Relaxed structures from a DFT study of S substituting for Al at the coincidence interface of RuAl(110) with Ti-terminated TiN(111)

They can include metastable forms and reference structures, such as a clean host or a free molecule. Learned potentials proposed many of the starting structures, and made any amorphous part.

A periodic cell (Al77N63Ru78STi84), relaxed in r2SCAN with the first 68 atoms held:
303
Lattice="-2.9827 8.4365 0 -17.8964 -4.2182 0 0.049 0.2962 22.4024" pbc="T T T"
N -12.57 -0.913 18.349
N -15.535 -0.338 18.343
N -14.607 4.693 18.337
N -14.542 -3.151 18.364
N -17.485 -2.55 18.403
N -9.612 -1.518 18.416
N -18.515 0.248 18.357
N -7.617 0.705 18.439
N -10.617 1.309 18.4
N -13.598 1.882 18.378
N -16.556 2.457 18.387
N -19.497 3.048 18.406
N -8.658 3.514 18.415
N -11.647 4.104 18.364
N -3.623 5.074 18.389
N -6.622 5.694 18.447
N -4.571 7.875 18.431
N -4.587 0.071 18.464
N -2.596 2.283 18.455
N -5.631 2.909 18.454
N -9.627 6.313 18.472
Ti -12.896 -2.577 19.523
Ti -15.791 -1.997 19.533
Ti -11.995 2.434 19.497
Ti -0.883 2.808 19.515
Ti -14.958 3.036 19.514
Ti -12.997 5.222 19.54
Ti -4.922 6.165 19.546
Ti -7.98 -0.923 19.558
Ti -10.929 -0.317 19.562
Ti -13.887 0.222 19.587
Ti -2.849 0.608 19.623
Ti -16.855 0.752 19.596
Ti -5.904 1.201 19.615
Ti -8.972 1.828 19.593
Ti -3.946 3.429 19.582
Ti -17.883 3.623 19.553
Ti -7.011 4.033 19.61
Ti -10.038 4.619 19.611
Ti -1.94 5.539 19.564
Ti -7.95 6.827 19.589
Ti -2.895 8.449 19.572
Ru -15.34 4.634 21.64
Ru -18.453 4.808 21.649
Ru -12.335 0.42 21.672
Ru -9.36 0.365 21.673
Ru -15.378 0.53 21.69
Ru -18.414 0.641 21.697
Ru -0.652 0.641 21.748
Ru -12.19 4.625 21.726
Ru -3.452 4.836 21.716
Ru -6.486 0.363 21.788
Ru -9.165 4.659 21.817
Ru -6.302 4.822 21.774
Al -10.859 -1.746 21.929
Al -13.932 -1.593 21.899
Al -17.003 -1.483 21.92
Ru -3.638 0.549 21.852
Al -13.752 2.548 21.922
Al -10.732 2.527 21.921
Al -16.845 2.63 21.941
Al -7.798 2.546 21.99
Al -4.996 2.647 22.024
Al -2.088 2.718 21.974
Al -19.919 2.755 21.967
Al -10.791 6.669 22.092
Al -4.99 6.977 22.1
Al -7.888 6.814 22.215
Al -16.96 -3.947 1.538
Ru -15.455 -1.873 1.534
Ru -12.434 -1.93 1.529
Al -13.921 0.193 1.497
Al -10.92 0.161 1.512
Al -16.945 0.251 1.512
Ru -15.408 2.315 1.543
Al -16.93 4.44 1.497
Al -13.903 4.386 1.51
Al -2.037 4.488 1.546
Ru -9.441 -1.958 1.603
Ru -18.45 -1.834 1.585
Al -7.972 0.178 1.599
Al -2.05 0.274 1.624
Ru -12.396 2.278 1.559
Ru -9.427 2.283 1.601
Ru -6.474 2.316 1.644
Ru -18.434 2.368 1.559
Ru -3.521 2.359 1.629
Al -10.899 4.37 1.602
Al -4.977 4.457 1.621
Ru -3.515 6.604 1.636
Al -5.031 0.223 1.671
Al -7.915 4.409 1.665
Ru -9.452 6.496 1.733
Ru -6.471 6.57 1.736
Al -13.943 -1.893 3.647
Ru -15.44 0.218 3.615
Ru -12.441 0.206 3.621
Ru -18.423 4.447 3.65
Ru -15.437 4.43 3.632
Al -16.937 -1.88 3.682
Al -10.959 -1.904 3.689
Ru -18.436 0.232 3.654
Ru -9.464 0.202 3.677
Ru -6.501 0.21 3.74
Ru -3.517 0.229 3.742
Ru -0.521 0.238 3.696
Al -19.908 2.344 3.722
Al -16.934 2.332 3.66
Al -13.941 2.318 3.665
Al -10.947 2.314 3.71
Al -2.029 2.338 3.733
Ru -12.454 4.414 3.672
Ru -9.464 4.419 3.735
Ru -3.507 4.452 3.706
Al -7.975 2.32 3.761
Al -4.999 2.332 3.776
Ru -6.475 4.436 3.751
Al -10.977 6.53 3.779
Al -7.981 6.542 3.83
Al -4.987 6.557 3.795
Al -16.945 0.208 5.711
Al -13.964 0.227 5.69
Al -10.962 0.235 5.739
Ru -18.432 -1.924 5.817
Ru -15.43 -1.906 5.771
Ru -12.459 -1.876 5.775
Ru -9.488 -1.869 5.841
Al -7.993 0.234 5.831
Al -2.019 0.205 5.813
Ru -18.419 2.327 5.811
Ru -15.465 2.342 5.77
Ru -12.474 2.35 5.784
Ru -9.485 2.35 5.848
Al -19.897 4.427 5.806
Al -16.95 4.441 5.767
Al -2.02 4.421 5.786
Al -13.966 4.453 5.765
Al -10.991 4.453 5.812
Ru -3.509 6.54 5.848
Al -5.015 0.222 5.85
Ru -6.501 2.336 5.888
Ru -3.509 2.315 5.874
Al -7.999 4.445 5.852
Al -4.991 4.43 5.853
Ru -6.497 6.541 5.892
Ru -9.495 6.559 5.895
Al -16.887 -1.86 7.813
Al -13.931 -1.865 7.845
Ru -15.468 0.246 7.798
Ru -12.483 0.288 7.789
Al -10.984 -1.838 7.914
Ru -18.411 0.169 7.888
Ru -3.493 0.195 7.946
Ru -9.507 0.289 7.914
Al -19.901 2.21 7.86
Al -16.981 2.355 7.901
Al -14.023 2.387 7.86
Al -11.034 2.406 7.92
Ru -15.488 4.47 7.888
Ru -12.51 4.493 7.922
Ru -0.488 0.141 7.988
Ru -6.504 0.251 7.984
Al -4.998 2.315 8.017
Al -1.973 2.27 7.971
Al -8.026 2.372 8.007
Ru -6.519 4.437 7.966
Ru -3.486 4.38 7.968
Ru -9.531 4.485 7.958
Al -4.998 6.49 7.974
Al -11.006 6.605 8.006
Al -8.005 6.562 8.015
Ru -18.511 4.45 8.086
Al -13.986 0.298 9.712
Al -16.943 0.097 9.838
Al -11.082 0.409 9.831
S -20.03 4.142 9.849
Al -14.069 4.54 9.934
Al -2.02 0.087 9.969
Al -4.935 0.207 10.01
Al -8.021 0.359 9.982
Al -1.913 4.316 9.968
Al -5.026 4.403 9.97
Al -16.823 4.5 9.957
Al -11.124 4.535 9.997
Al -8.111 4.491 9.992
Ru -18.114 -2.167 10.116
Ru -15.231 -1.819 10.087
Ru -12.396 -1.71 10.132
Ru -12.721 2.427 10.118
Ru -9.518 -1.735 10.248
Ru -15.635 2.258 10.16
Ru -3.381 2.257 10.245
Ru -18.51 2.393 10.195
Ru -9.672 2.428 10.192
Ru -3.461 6.44 10.169
Ru -6.485 6.495 10.218
Ru -9.517 6.633 10.245
Ru -6.517 2.403 10.273
Ti -12.92 -2.586 12.316
Ti -15.943 -1.963 12.31
Ti -13.863 0.228 12.331
Ti -11.793 2.437 12.308
Ti -1.013 2.807 12.308
Ti -14.811 3.018 12.306
Ti -12.853 5.221 12.324
Ti -4.969 6.293 12.312
Ti -7.944 6.83 12.329
Ti -3 8.443 12.294
Ti -7.914 -1.065 12.352
Ti -10.855 -0.459 12.357
Ti -3.047 0.609 12.391
Ti -16.888 0.889 12.38
Ti -5.949 1.196 12.393
Ti -8.833 1.835 12.376
Ti -3.937 3.43 12.357
Ti -17.844 3.606 12.357
Ti -6.873 4.019 12.399
Ti -9.837 4.62 12.418
Ti -1.981 5.696 12.392
N -12.195 0.741 13.448
N -19.212 4.763 13.424
N -11.219 -2.086 13.482
N -14.239 -1.454 13.466
N -17.247 -0.829 13.474
N -9.23 0.138 13.501
N -1.334 1.154 13.477
N -15.194 1.356 13.474
N -4.299 1.766 13.544
N -18.198 1.967 13.529
N -13.168 3.539 13.507
N -2.319 3.988 13.507
N -16.183 4.141 13.479
N -5.272 4.593 13.522
N -8.231 5.173 13.536
N -11.211 5.747 13.516
N -3.302 6.804 13.531
N -6.274 -0.468 13.565
N -7.221 2.362 13.577
N -10.181 2.952 13.553
N -6.286 7.389 13.563
Ti -14.566 -3.136 14.657
Ti -17.549 -2.535 14.663
Ti -9.563 -1.544 14.702
Ti -12.56 -0.932 14.678
Ti -15.558 -0.327 14.677
Ti -18.554 0.284 14.701
Ti -7.604 0.677 14.743
Ti -10.558 1.275 14.694
Ti -13.53 1.861 14.663
Ti -2.626 2.294 14.708
Ti -16.522 2.481 14.686
Ti -19.512 3.109 14.699
Ti -11.554 4.093 14.728
Ti -14.552 4.697 14.682
Ti -3.633 5.125 14.714
Ti -6.603 5.711 14.722
Ti -9.568 6.297 14.732
Ti -4.603 7.925 14.722
Ti -4.628 0.083 14.773
Ti -5.594 2.891 14.754
Ti -8.562 3.5 14.766
N -12.897 -2.607 15.912
N -15.878 -2.01 15.919
N -10.912 -0.39 15.938
N -13.894 0.205 15.914
N -16.873 0.801 15.93
N -11.904 2.414 15.936
N -0.965 2.812 15.947
N -14.886 3.011 15.92
N -17.868 3.621 15.932
N -12.9 5.235 15.939
N -2.954 8.447 15.946
N -7.926 -0.989 15.981
N -2.958 0.619 15.984
N -5.94 1.224 16.006
N -8.921 1.821 15.979
N -3.951 3.426 15.977
N -6.935 4.041 15.998
N -9.918 4.642 15.982
N -1.963 5.633 15.953
N -4.947 6.249 15.98
N -7.926 6.848 16.004
Ti -14.209 -1.467 17.147
Ti -11.238 -2.057 17.173
Ti -17.202 -0.88 17.165
Ti -6.277 -0.45 17.239
Ti -9.277 0.164 17.215
Ti -12.257 0.759 17.184
Ti -1.288 1.137 17.22
Ti -15.219 1.344 17.193
Ti -18.195 1.92 17.198
Ti -7.267 2.355 17.24
Ti -10.269 2.962 17.191
Ti -13.261 3.557 17.152
Ti -2.309 3.94 17.205
Ti -16.229 4.16 17.158
Ti -5.301 4.564 17.236
Ti -19.193 4.757 17.19
Ti -11.265 5.781 17.224
Ti -3.267 6.753 17.208
Ti -6.26 7.377 17.245
Ti -4.264 1.754 17.27
Ti -8.293 5.194 17.257

A periodic cell (Al77N63Ru78STi84), relaxed in r2SCAN with the first 68 atoms held:
303
Lattice="-2.9827 8.4365 0 -17.8964 -4.2182 0 0.049 0.2962 22.4024" pbc="T T T"
N -12.57 -0.913 18.349
N -15.535 -0.338 18.343
N -14.607 4.693 18.337
N -14.542 -3.151 18.364
N -17.485 -2.55 18.403
N -9.612 -1.518 18.416
N -18.515 0.248 18.357
N -7.617 0.705 18.439
N -10.617 1.309 18.4
N -13.598 1.882 18.378
N -16.556 2.457 18.387
N -19.497 3.048 18.406
N -8.658 3.514 18.415
N -11.647 4.104 18.364
N -3.623 5.074 18.389
N -6.622 5.694 18.447
N -4.571 7.875 18.431
N -4.587 0.071 18.464
N -2.596 2.283 18.455
N -5.631 2.909 18.454
N -9.627 6.313 18.472
Ti -12.896 -2.577 19.523
Ti -15.791 -1.997 19.533
Ti -11.995 2.434 19.497
Ti -0.883 2.808 19.515
Ti -14.958 3.036 19.514
Ti -12.997 5.222 19.54
Ti -4.922 6.165 19.546
Ti -7.98 -0.923 19.558
Ti -10.929 -0.317 19.562
Ti -13.887 0.222 19.587
Ti -2.849 0.608 19.623
Ti -16.855 0.752 19.596
Ti -5.904 1.201 19.615
Ti -8.972 1.828 19.593
Ti -3.946 3.429 19.582
Ti -17.883 3.623 19.553
Ti -7.011 4.033 19.61
Ti -10.038 4.619 19.611
Ti -1.94 5.539 19.564
Ti -7.95 6.827 19.589
Ti -2.895 8.449 19.572
Ru -15.34 4.634 21.64
Ru -18.453 4.808 21.649
Ru -12.335 0.42 21.672
Ru -9.36 0.365 21.673
Ru -15.378 0.53 21.69
Ru -18.414 0.641 21.697
Ru -0.652 0.641 21.748
Ru -12.19 4.625 21.726
Ru -3.452 4.836 21.716
Ru -6.486 0.363 21.788
Ru -9.165 4.659 21.817
Ru -6.302 4.822 21.774
Al -10.859 -1.746 21.929
Al -13.932 -1.593 21.899
Al -17.003 -1.483 21.92
Ru -3.638 0.549 21.852
Al -13.752 2.548 21.922
Al -10.732 2.527 21.921
Al -16.845 2.63 21.941
Al -7.798 2.546 21.99
Al -4.996 2.647 22.024
Al -2.088 2.718 21.974
Al -19.919 2.755 21.967
Al -10.791 6.669 22.092
Al -4.99 6.977 22.1
Al -7.888 6.814 22.215
Al -16.948 -3.952 1.535
Ru -15.442 -1.878 1.534
Ru -12.419 -1.933 1.527
Al -16.93 0.246 1.508
Al -13.904 0.189 1.494
Al -10.904 0.158 1.51
Ru -15.395 2.31 1.542
Al -16.913 4.436 1.489
Al -13.885 4.382 1.505
Al -2.027 4.483 1.546
Ru -9.426 -1.96 1.603
Ru -18.438 -1.842 1.586
Al -7.954 0.177 1.603
Al -2.039 0.269 1.627
Ru -12.381 2.273 1.557
Ru -9.412 2.28 1.599
Ru -6.459 2.314 1.644
Ru -18.42 2.362 1.559
Ru -3.507 2.355 1.631
Al -10.882 4.367 1.598
Al -4.961 4.454 1.623
Ru -3.503 6.6 1.635
Al -5.013 0.22 1.68
Al -7.897 4.408 1.665
Ru -9.439 6.496 1.732
Ru -6.456 6.568 1.737
Al -13.913 -1.901 3.646
Ru -18.408 0.223 3.648
Ru -15.413 0.21 3.609
Ru -12.409 0.199 3.619
Ru -18.392 4.44 3.634
Ru -15.405 4.42 3.621
Al -16.91 -1.891 3.679
Al -10.929 -1.91 3.685
Ru -9.437 0.198 3.678
Ru -6.472 0.212 3.748
Ru -0.496 0.227 3.695
Al -19.878 2.334 3.715
Al -16.908 2.322 3.662
Al -13.908 2.31 3.66
Al -10.916 2.311 3.71
Al -1.995 2.329 3.736
Ru -12.422 4.41 3.666
Ru -9.436 4.419 3.732
Ru -3.478 4.445 3.714
Ru -3.485 0.226 3.752
Al -7.951 2.319 3.757
Al -4.97 2.328 3.779
Ru -6.445 4.436 3.753
Al -10.947 6.531 3.782
Al -7.956 6.545 3.828
Al -4.955 6.552 3.803
Al -16.907 0.194 5.707
Al -13.916 0.212 5.681
Al -10.914 0.233 5.745
Al -16.893 4.422 5.738
Ru -18.376 -1.924 5.821
Ru -15.392 -1.914 5.758
Ru -12.411 -1.888 5.77
Ru -9.45 -1.872 5.842
Al -7.956 0.239 5.836
Al -1.969 0.199 5.831
Ru -18.387 2.298 5.806
Ru -15.417 2.317 5.762
Ru -12.433 2.34 5.782
Al -19.862 4.412 5.774
Al -13.92 4.439 5.753
Al -1.979 4.406 5.8
Al -10.951 4.452 5.804
Al -4.965 0.227 5.864
Ru -3.454 2.322 5.873
Ru -9.444 2.353 5.852
Ru -6.473 2.351 5.884
Al -4.952 4.425 5.87
Al -7.961 4.453 5.851
Ru -6.462 6.535 5.887
Ru -3.442 6.508 5.857
Ru -9.456 6.569 5.9
Al -13.871 -1.906 7.837
Ru -15.41 0.182 7.777
Ru -12.428 0.26 7.785
Al -16.836 -1.956 7.887
Al -10.924 -1.848 7.917
Ru -18.373 0.148 7.878
Ru -0.437 0.149 7.935
Ru -9.441 0.298 7.937
Al -16.905 2.295 7.891
Al -13.97 2.346 7.852
Al -4.935 2.251 7.927
Al -10.985 2.391 7.916
Ru -18.365 4.386 7.885
Ru -15.406 4.441 7.87
Ru -12.452 4.479 7.914
Ru -9.479 4.488 7.946
Al -4.935 6.572 7.899
Ru -3.433 0.188 7.988
Ru -6.457 0.263 7.999
Al -19.856 2.245 7.967
Al -1.924 2.261 7.97
Al -7.961 2.393 8.014
Ru -6.428 4.454 8.043
Al -10.962 6.605 8.002
Al -7.961 6.568 8.009
Ru -3.517 4.362 8.091
Al -13.931 0.231 9.703
Al -16.822 0.059 9.817
Al -11.026 0.386 9.829
Al -19.738 4.305 9.948
Al -16.823 4.392 9.892
Al -14.017 4.507 9.922
S -5.034 4.546 9.865
Al -1.816 0.054 10.011
Al -4.892 0.214 10.018
Al -7.922 0.423 10.015
Al -1.798 4.254 9.986
Al -11.093 4.536 9.995
Al -8.173 4.519 10.017
Ru -15.188 -1.949 10.067
Ru -12.341 -1.751 10.135
Ru -15.53 2.218 10.144
Ru -12.657 2.391 10.098
Ru -18.161 -2.056 10.17
Ru -9.456 -1.726 10.249
Ru -18.396 2.214 10.185
Ru -9.623 2.434 10.191
Ru -3.471 6.275 10.226
Ru -6.419 6.444 10.213
Ru -9.475 6.67 10.232
Ru -3.294 2.184 10.274
Ru -6.283 2.605 10.262
Ti -12.959 -2.583 12.302
Ti -16.01 -1.99 12.288
Ti -7.935 -1.059 12.348
Ti -13.896 0.229 12.327
Ti -11.805 2.436 12.309
Ti -1.049 2.821 12.346
Ti -14.828 3.023 12.303
Ti -3.961 3.443 12.283
Ti -17.897 3.628 12.334
Ti -12.87 5.231 12.323
Ti -7.952 6.835 12.329
Ti -10.887 -0.461 12.362
Ti -3.067 0.622 12.366
Ti -16.925 0.887 12.367
Ti -5.968 1.19 12.383
Ti -8.858 1.82 12.386
Ti -6.904 4.018 12.402
Ti -9.853 4.622 12.433
Ti -2.009 5.725 12.355
Ti -4.991 6.324 12.373
Ti -3.059 8.465 12.403
N -12.218 0.741 13.446
N -11.242 -2.086 13.48
N -14.272 -1.451 13.454
N -17.269 -0.82 13.485
N -9.249 0.132 13.506
N -1.373 1.17 13.511
N -15.222 1.362 13.467
N -4.32 1.776 13.526
N -18.219 1.98 13.524
N -13.183 3.541 13.499
N -2.355 4.003 13.5
N -16.21 4.146 13.459
N -5.287 4.599 13.488
N -19.245 4.773 13.461
N -8.247 5.176 13.543
N -11.225 5.748 13.519
N -6.285 -0.468 13.563
N -7.24 2.359 13.561
N -10.197 2.949 13.554
N -3.324 6.807 13.561
N -6.307 7.395 13.575
Ti -14.592 -3.135 14.644
Ti -17.564 -2.518 14.689
Ti -9.576 -1.548 14.703
Ti -12.577 -0.932 14.677
Ti -15.578 -0.322 14.668
Ti -18.573 0.299 14.701
Ti -7.616 0.676 14.748
Ti -10.579 1.274 14.697
Ti -13.547 1.862 14.657
Ti -2.657 2.303 14.706
Ti -16.537 2.491 14.676
Ti -5.609 2.897 14.742
Ti -19.531 3.112 14.707
Ti -11.57 4.092 14.729
Ti -14.571 4.699 14.674
Ti -3.644 5.127 14.713
Ti -6.629 5.707 14.734
Ti -9.58 6.298 14.734
Ti -4.636 0.087 14.768
Ti -8.577 3.496 14.765
Ti -4.633 7.936 14.755
N -12.909 -2.607 15.908
N -15.886 -2.004 15.923
N -10.924 -0.392 15.937
N -13.905 0.207 15.91
N -16.885 0.806 15.926
N -11.916 2.413 15.936
N -14.898 3.013 15.916
N -17.877 3.624 15.931
N -12.913 5.235 15.938
N -7.935 -0.99 15.98
N -2.975 0.627 15.991
N -5.95 1.227 16.001
N -8.93 1.819 15.978
N -0.982 2.823 15.952
N -3.969 3.43 15.975
N -6.945 4.04 15.997
N -9.928 4.642 15.981
N -1.975 5.634 15.955
N -4.96 6.247 15.985
N -7.937 6.852 16.003
N -2.966 8.452 15.961
Ti -14.215 -1.466 17.144
Ti -13.267 3.556 17.149
Ti -11.242 -2.057 17.172
Ti -17.207 -0.876 17.169
Ti -6.282 -0.45 17.239
Ti -9.281 0.164 17.215
Ti -12.262 0.759 17.184
Ti -1.294 1.141 17.226
Ti -15.223 1.345 17.19
Ti -18.199 1.921 17.197
Ti -7.269 2.358 17.238
Ti -10.273 2.962 17.192
Ti -2.314 3.94 17.205
Ti -16.232 4.162 17.156
Ti -5.304 4.564 17.235
Ti -19.196 4.758 17.193
Ti -11.27 5.782 17.224
Ti -3.271 6.753 17.214
Ti -6.266 7.377 17.247
Ti -4.27 1.754 17.267
Ti -8.297 5.193 17.259

A periodic cell (Al77N63Ru78STi84), relaxed in r2SCAN with the first 68 atoms held:
303
Lattice="-2.9827 8.4365 0 -17.8964 -4.2182 0 0.049 0.2962 22.4024" pbc="T T T"
N -12.57 -0.913 18.349
N -15.535 -0.338 18.343
N -14.607 4.693 18.337
N -14.542 -3.151 18.364
N -17.485 -2.55 18.403
N -9.612 -1.518 18.416
N -18.515 0.248 18.357
N -7.617 0.705 18.439
N -10.617 1.309 18.4
N -13.598 1.882 18.378
N -16.556 2.457 18.387
N -19.497 3.048 18.406
N -8.658 3.514 18.415
N -11.647 4.104 18.364
N -3.623 5.074 18.389
N -6.622 5.694 18.447
N -4.571 7.875 18.431
N -4.587 0.071 18.464
N -2.596 2.283 18.455
N -5.631 2.909 18.454
N -9.627 6.313 18.472
Ti -12.896 -2.577 19.523
Ti -15.791 -1.997 19.533
Ti -11.995 2.434 19.497
Ti -0.883 2.808 19.515
Ti -14.958 3.036 19.514
Ti -12.997 5.222 19.54
Ti -4.922 6.165 19.546
Ti -7.98 -0.923 19.558
Ti -10.929 -0.317 19.562
Ti -13.887 0.222 19.587
Ti -2.849 0.608 19.623
Ti -16.855 0.752 19.596
Ti -5.904 1.201 19.615
Ti -8.972 1.828 19.593
Ti -3.946 3.429 19.582
Ti -17.883 3.623 19.553
Ti -7.011 4.033 19.61
Ti -10.038 4.619 19.611
Ti -1.94 5.539 19.564
Ti -7.95 6.827 19.589
Ti -2.895 8.449 19.572
Ru -15.34 4.634 21.64
Ru -18.453 4.808 21.649
Ru -12.335 0.42 21.672
Ru -9.36 0.365 21.673
Ru -15.378 0.53 21.69
Ru -18.414 0.641 21.697
Ru -0.652 0.641 21.748
Ru -12.19 4.625 21.726
Ru -3.452 4.836 21.716
Ru -6.486 0.363 21.788
Ru -9.165 4.659 21.817
Ru -6.302 4.822 21.774
Al -10.859 -1.746 21.929
Al -13.932 -1.593 21.899
Al -17.003 -1.483 21.92
Ru -3.638 0.549 21.852
Al -13.752 2.548 21.922
Al -10.732 2.527 21.921
Al -16.845 2.63 21.941
Al -7.798 2.546 21.99
Al -4.996 2.647 22.024
Al -2.088 2.718 21.974
Al -19.919 2.755 21.967
Al -10.791 6.669 22.092
Al -4.99 6.977 22.1
Al -7.888 6.814 22.215
Al -16.95 -3.951 1.536
Ru -15.443 -1.88 1.532
Ru -12.421 -1.934 1.526
Al -16.933 0.246 1.512
Al -13.907 0.187 1.495
Al -10.905 0.157 1.511
Ru -15.394 2.308 1.54
Al -16.914 4.436 1.49
Al -13.886 4.381 1.504
Al -2.027 4.486 1.546
Ru -9.426 -1.96 1.602
Ru -18.441 -1.839 1.585
Al -7.955 0.177 1.602
Al -2.044 0.271 1.625
Ru -12.383 2.272 1.556
Ru -9.413 2.28 1.6
Ru -6.462 2.315 1.644
Ru -18.422 2.362 1.558
Ru -3.508 2.359 1.631
Al -10.883 4.367 1.599
Al -4.962 4.456 1.625
Ru -3.506 6.602 1.635
Al -5.014 0.222 1.679
Al -7.902 4.408 1.662
Ru -9.439 6.497 1.735
Ru -6.461 6.569 1.737
Al -13.918 -1.905 3.645
Ru -15.416 0.207 3.613
Ru -12.415 0.196 3.618
Ru -18.396 4.435 3.635
Ru -15.405 4.419 3.619
Al -16.909 -1.891 3.673
Al -10.929 -1.912 3.682
Ru -18.415 0.226 3.656
Ru -9.437 0.199 3.678
Ru -6.474 0.21 3.748
Ru -0.505 0.234 3.692
Al -19.888 2.339 3.718
Al -16.904 2.321 3.653
Al -13.912 2.307 3.66
Al -10.921 2.309 3.708
Al -2.004 2.336 3.742
Ru -12.425 4.408 3.667
Ru -9.438 4.419 3.734
Ru -6.455 4.44 3.749
Ru -3.477 4.45 3.713
Ru -3.492 0.234 3.754
Al -7.949 2.319 3.763
Al -4.98 2.334 3.773
Al -10.95 6.529 3.78
Al -7.954 6.547 3.837
Al -4.967 6.559 3.8
Al -16.915 0.191 5.724
Al -13.923 0.206 5.686
Al -10.924 0.227 5.736
Al -16.893 4.417 5.732
Ru -18.369 -1.904 5.813
Ru -15.399 -1.918 5.76
Ru -12.413 -1.895 5.762
Ru -9.451 -1.878 5.839
Al -7.955 0.236 5.837
Al -1.972 0.215 5.833
Ru -18.378 2.289 5.793
Ru -15.422 2.309 5.763
Ru -12.436 2.335 5.781
Ru -9.45 2.35 5.849
Al -19.871 4.413 5.772
Al -13.924 4.433 5.753
Al -10.953 4.448 5.808
Al -4.973 4.442 5.842
Al -1.976 4.413 5.823
Al -4.974 0.233 5.873
Ru -6.468 2.343 5.894
Ru -3.49 2.337 5.87
Al -7.965 4.454 5.852
Ru -3.472 6.52 5.85
Ru -9.461 6.565 5.9
Ru -6.462 6.561 5.906
Al -13.866 -1.905 7.826
Ru -15.429 0.167 7.792
Ru -12.432 0.255 7.783
Al -16.839 -1.965 7.889
Al -10.935 -1.863 7.908
Ru -0.444 0.155 7.944
Ru -9.464 0.281 7.91
Al -1.924 2.218 7.874
Al -19.842 2.332 7.862
Al -16.915 2.264 7.885
Al -13.978 2.336 7.851
Al -10.99 2.39 7.916
Ru -18.354 4.386 7.882
Ru -15.416 4.427 7.87
Ru -12.459 4.473 7.914
Ru -18.429 0.111 8.039
Ru -3.446 0.224 7.993
Ru -6.456 0.273 8.005
Al -4.947 2.342 8.027
Al -7.986 2.38 8.007
Ru -3.435 4.409 8.025
Ru -9.488 4.491 7.958
Ru -6.475 4.458 7.962
Al -4.955 6.528 7.989
Al -10.963 6.607 8.005
Al -7.966 6.583 8.021
Al -13.925 0.221 9.701
Al -11.024 0.383 9.824
S -2.037 4.517 9.819
Al -16.735 -0.011 9.89
Al -16.821 4.35 9.897
Al -14.025 4.491 9.921
Al -1.863 0.143 10.002
Al -4.868 0.282 10.037
Al -7.994 0.362 9.987
Al -19.693 4.26 9.96
Al -5.096 4.448 10.006
Al -11.091 4.529 9.991
Al -8.07 4.521 9.993
Ru -15.147 -1.994 10.07
Ru -12.333 -1.757 10.133
Ru -15.548 2.21 10.148
Ru -12.667 2.381 10.1
Ru -18.113 -2.114 10.197
Ru -9.474 -1.755 10.239
Ru -18.407 2.053 10.173
Ru -9.63 2.437 10.188
Ru -3.154 2.484 10.214
Ru -3.428 6.394 10.188
Ru -6.448 6.568 10.222
Ru -9.478 6.658 10.243
Ru -6.48 2.404 10.272
Ti -12.96 -2.584 12.297
Ti -16.007 -1.988 12.283
Ti -13.897 0.228 12.326
Ti -11.802 2.437 12.307
Ti -1.033 2.809 12.308
Ti -14.829 3.024 12.307
Ti -17.894 3.63 12.346
Ti -12.873 5.229 12.323
Ti -2 5.715 12.325
Ti -4.976 6.301 12.321
Ti -7.956 6.841 12.32
Ti -7.937 -1.065 12.351
Ti -10.886 -0.457 12.36
Ti -3.06 0.606 12.405
Ti -16.914 0.899 12.388
Ti -5.988 1.184 12.397
Ti -8.849 1.831 12.38
Ti -3.976 3.402 12.364
Ti -6.884 4.021 12.415
Ti -9.846 4.625 12.418
Ti -3.06 8.466 12.39
N -12.216 0.743 13.444
N -11.243 -2.084 13.479
N -14.269 -1.45 13.455
N -17.268 -0.819 13.488
N -9.249 0.134 13.501
N -1.365 1.171 13.504
N -15.214 1.365 13.476
N -4.325 1.761 13.536
N -18.226 1.979 13.52
N -13.182 3.541 13.499
N -2.344 4.001 13.473
N -16.213 4.148 13.46
N -5.284 4.597 13.532
N -19.244 4.773 13.458
N -8.241 5.176 13.537
N -11.223 5.746 13.516
N -3.318 6.797 13.544
N -6.289 -0.474 13.571
N -7.241 2.363 13.582
N -10.193 2.954 13.551
N -6.301 7.392 13.568
Ti -14.59 -3.134 14.645
Ti -17.567 -2.522 14.679
Ti -9.576 -1.546 14.703
Ti -12.576 -0.932 14.676
Ti -15.572 -0.321 14.673
Ti -18.575 0.298 14.693
Ti -7.622 0.674 14.747
Ti -10.573 1.275 14.693
Ti -13.543 1.863 14.657
Ti -2.643 2.292 14.714
Ti -16.54 2.493 14.683
Ti -19.528 3.108 14.701
Ti -11.568 4.093 14.725
Ti -14.573 4.7 14.673
Ti -3.649 5.127 14.711
Ti -6.616 5.716 14.728
Ti -9.577 6.295 14.732
Ti -4.627 7.931 14.745
Ti -4.639 0.089 14.773
Ti -5.607 2.885 14.756
Ti -8.575 3.499 14.769
N -12.909 -2.606 15.909
N -15.887 -2.005 15.921
N -10.923 -0.391 15.935
N -13.904 0.207 15.911
N -16.886 0.805 15.927
N -11.914 2.414 15.935
N -0.979 2.82 15.95
N -14.897 3.013 15.916
N -17.878 3.624 15.931
N -12.912 5.235 15.936
N -7.936 -0.991 15.981
N -2.971 0.622 15.991
N -5.951 1.224 16.008
N -8.93 1.82 15.98
N -3.964 3.429 15.978
N -6.944 4.042 15.999
N -9.927 4.642 15.982
N -1.973 5.633 15.95
N -4.955 6.248 15.985
N -7.936 6.848 16.006
N -2.964 8.45 15.958
Ti -14.214 -1.466 17.146
Ti -13.266 3.558 17.15
Ti -11.241 -2.057 17.172
Ti -17.208 -0.876 17.167
Ti -6.281 -0.451 17.238
Ti -9.283 0.164 17.215
Ti -12.262 0.759 17.183
Ti -1.292 1.139 17.226
Ti -15.224 1.345 17.19
Ti -18.198 1.921 17.198
Ti -7.27 2.356 17.242
Ti -10.273 2.962 17.191
Ti -2.313 3.94 17.204
Ti -16.232 4.162 17.156
Ti -5.304 4.564 17.236
Ti -19.195 4.758 17.192
Ti -11.268 5.781 17.224
Ti -3.27 6.753 17.212
Ti -6.264 7.377 17.245
Ti -4.267 1.755 17.271
Ti -8.297 5.194 17.261
